Relaxed point defects in InSb (P63mc)

Each is one defect in a periodic cell, named by the atoms that it adds and removes. Nearby atoms may have rearranged, and its site needn't be the most stable one. Unless it was free, the lattice is the bulk crystal's, which may come from another functional.

One interstitial Co atom (CoIn24Sb24, charge +1, atomic moments summing to 1.9 μB), loosely relaxed in r2SCAN+rVV10:
49
Lattice="9.195 0 -7.574 -4.5975 7.9631 -7.574 4.5975 7.9631 7.574" pbc="T T T"
In 4.653 5.318 -11.274
In 2.339 9.291 -11.27
In 6.94 9.296 -11.262
Sb 4.561 5.289 -8.456
Sb 2.235 9.234 -8.45
Sb 6.88 9.283 -8.442
In 4.589 2.626 -7.492
In 2.228 6.572 -7.514
In 6.856 6.613 -7.504
In -0.049 10.593 -7.481
In 4.543 10.552 -7.51
In 9.189 10.607 -7.494
In 6.752 14.507 -7.453
In 9.191 2.626 -7.442
In -2.279 6.598 -7.449
Sb 4.653 2.651 -4.673
Sb 2.337 6.635 -4.69
Sb 6.94 6.636 -4.682
Sb 0.022 10.609 -4.667
Sb 4.642 10.623 -4.689
Sb 9.241 10.642 -4.673
Sb 9.232 2.657 -4.631
Sb -2.249 6.643 -4.638
Sb 6.939 14.602 -4.649
In 9.263 5.339 -3.751
In 2.352 9.293 -3.758
In 6.951 9.294 -3.755
In 0.066 5.292 -3.736
In 4.644 5.313 -3.747
In 4.628 13.275 -3.745
Sb 2.279 1.28 -0.975
Sb 11.475 9.202 -0.959
Sb -0.066 13.289 -0.968
Sb -0.073 5.236 -0.913
Sb 9.132 5.236 -0.93
Sb 4.531 5.266 -0.924
Sb 2.261 9.255 -0.934
Sb 6.913 9.252 -0.927
Sb 4.542 13.212 -0.922
In 2.22 6.589 -0.001
In 6.839 6.59 0.002
In 4.582 10.542 0.004
Sb 2.335 6.644 2.824
Sb 6.947 6.629 2.829
Sb 4.643 10.627 2.833
In 4.644 5.331 3.752
In 2.368 9.292 3.766
In 6.931 9.28 3.755
Co 4.554 7.906 7.065

One interstitial Co atom (CoIn24Sb24, charge -1, atomic moments summing to 1.8 μB), loosely relaxed in r2SCAN+rVV10:
49
Lattice="9.195 0 -7.574 -4.5975 7.9631 -7.574 4.5975 7.9631 7.574" pbc="T T T"
In 4.665 5.413 -11.379
In 2.427 9.287 -11.282
Sb 4.539 5.25 -8.544
Sb 6.733 9.23 -8.541
Sb 2.009 9.387 -8.475
In 9.006 2.747 -7.604
In 6.83 6.574 -7.562
In 2.308 6.718 -7.61
In 4.416 10.573 -7.57
In 9.02 10.475 -7.509
In -0.644 10.246 -7.374
Co -2.796 9.011 -6.641
Sb 9.363 2.598 -4.777
Sb 4.818 2.778 -4.79
Sb 2.386 6.706 -4.75
Sb 6.985 6.669 -4.722
Sb -2.231 6.829 -4.72
Sb 4.721 10.617 -4.736
Sb 9.335 10.683 -4.705
Sb 0.373 10.849 -4.681
Sb 6.925 14.63 -4.746
In 2.566 1.489 -3.765
In 9.306 5.289 -3.815
In 0.071 5.382 -3.825
In 7.049 9.343 -3.758
In -1.917 9.528 -3.771
In 4.62 13.291 -3.815
In 4.667 5.393 -3.705
In 2.464 9.318 -3.659
In 0.177 13.448 -3.621
Sb 1.114 0.65 -1.518
Sb 9.154 5.265 -0.969
Sb -0.005 5.379 -0.966
Sb 4.627 13.254 -0.97
Sb 4.521 5.002 -0.902
Sb 2.21 9.244 -0.856
Sb 6.722 9.173 -0.946
Sb 11.311 9.308 -0.938
Sb -0.064 13.125 -0.838
In 6.773 6.466 -0.024
In 2.382 6.571 0.029
In 11.461 6.633 -0.011
In 8.977 10.547 -0.013
In 4.491 10.62 0.028
In 2.296 14.435 0.03
Sb 6.996 6.777 2.789
Sb 4.73 10.668 2.838
Sb 2.423 6.648 2.875
In 2.449 9.312 3.823

One interstitial Co atom (CoIn24Sb24, atomic moments summing to 1.1 μB), loosely relaxed in r2SCAN+rVV10:
49
Lattice="9.195 0 -7.574 -4.5975 7.9631 -7.574 4.5975 7.9631 7.574" pbc="T T T"
In 4.643 5.414 -11.384
In 2.408 9.258 -11.276
Sb 4.495 5.264 -8.555
Sb 6.747 9.214 -8.522
Sb 2.043 9.319 -8.453
In 9.021 2.579 -7.612
In 6.803 6.535 -7.562
In 2.232 6.649 -7.579
In 9.052 10.52 -7.571
In 4.425 10.56 -7.572
In -0.414 10.396 -7.291
Co -2.639 9.127 -6.246
Sb 9.318 2.557 -4.801
Sb 4.822 2.754 -4.81
Sb -2.294 6.838 -4.781
Sb 9.315 10.697 -4.754
Sb 2.357 6.65 -4.733
Sb 6.949 6.661 -4.727
Sb 4.749 10.631 -4.749
Sb 6.89 14.612 -4.745
Sb 0.359 10.808 -4.602
In 2.488 1.474 -4.003
In 9.253 5.246 -3.842
In -0.007 5.42 -3.817
In 7.059 9.329 -3.78
In 4.625 13.275 -3.754
In 4.654 5.352 -3.712
In 2.54 9.262 -3.701
In -1.946 9.529 -3.711
Sb 2.024 1.147 -1.175
Sb 9.1 5.24 -0.993
Sb -0.081 5.256 -0.973
Sb 6.771 9.198 -0.957
Sb 11.347 9.226 -1
Sb 4.487 5.083 -0.891
Sb 2.22 9.239 -0.901
Sb -0.14 13.189 -0.929
Sb 4.525 13.247 -0.925
In 6.767 6.51 -0.023
In 2.251 6.553 -0.036
In 11.366 6.587 0.002
In 4.509 10.584 0.022
In 9.06 10.559 -0.049
In 2.158 14.467 0.004
Sb 2.329 6.636 2.801
Sb 6.986 6.727 2.807
Sb 4.656 10.693 2.845
In 4.683 5.508 3.845
In 2.387 9.287 3.754

One interstitial Co atom (CoIn24Sb24, charge +2, atomic moments summing to 2.5 μB), loosely relaxed in r2SCAN+rVV10:
49
Lattice="9.195 0 -7.574 -4.5975 7.9631 -7.574 4.5975 7.9631 7.574" pbc="T T T"
Co 4.644 7.989 -11.948
In 4.644 5.238 -11.253
Sb 4.563 5.291 -8.459
Sb 2.279 9.286 -8.467
Sb 6.866 9.279 -8.466
In 9.178 10.614 -7.581
In 2.265 6.629 -7.526
In 6.862 6.614 -7.531
In 4.575 10.615 -7.527
Sb 9.208 2.632 -4.815
Sb 4.62 2.691 -4.76
Sb -2.303 6.655 -4.809
Sb 0.039 10.63 -4.77
Sb 9.227 10.625 -4.763
Sb 6.983 14.643 -4.809
Sb 6.927 6.64 -4.716
Sb 2.303 6.671 -4.711
Sb 4.649 10.651 -4.712
In 2.323 1.347 -3.832
In 4.615 5.338 -3.766
In 2.336 9.323 -3.762
In 6.945 9.3 -3.766
In 6.848 1.387 -3.692
In 0.03 5.306 -3.74
In 9.231 5.312 -3.737
In -2.203 9.334 -3.691
In 4.633 13.301 -3.738
Sb 2.277 1.318 -1.01
Sb 11.458 9.274 -1.012
Sb -0.02 13.239 -1.011
Sb -0.047 5.302 -0.929
Sb 4.571 5.293 -0.948
Sb 9.173 5.288 -0.926
Sb 2.269 9.279 -0.947
Sb 6.875 9.277 -0.949
Sb 4.592 13.268 -0.927
In -0.036 2.613 -0.092
In 11.498 6.625 -0.087
In 2.253 14.59 -0.094
In 4.538 2.639 -0.021
In 2.269 6.617 -0.026
In 6.865 6.623 -0.02
In 4.569 10.594 -0.021
In 9.179 10.568 -0.007
Sb 2.319 6.61 2.797
Sb 6.958 6.655 2.799
Sb 4.614 10.641 2.8
In 4.644 5.328 3.741
In 2.338 9.272 3.738
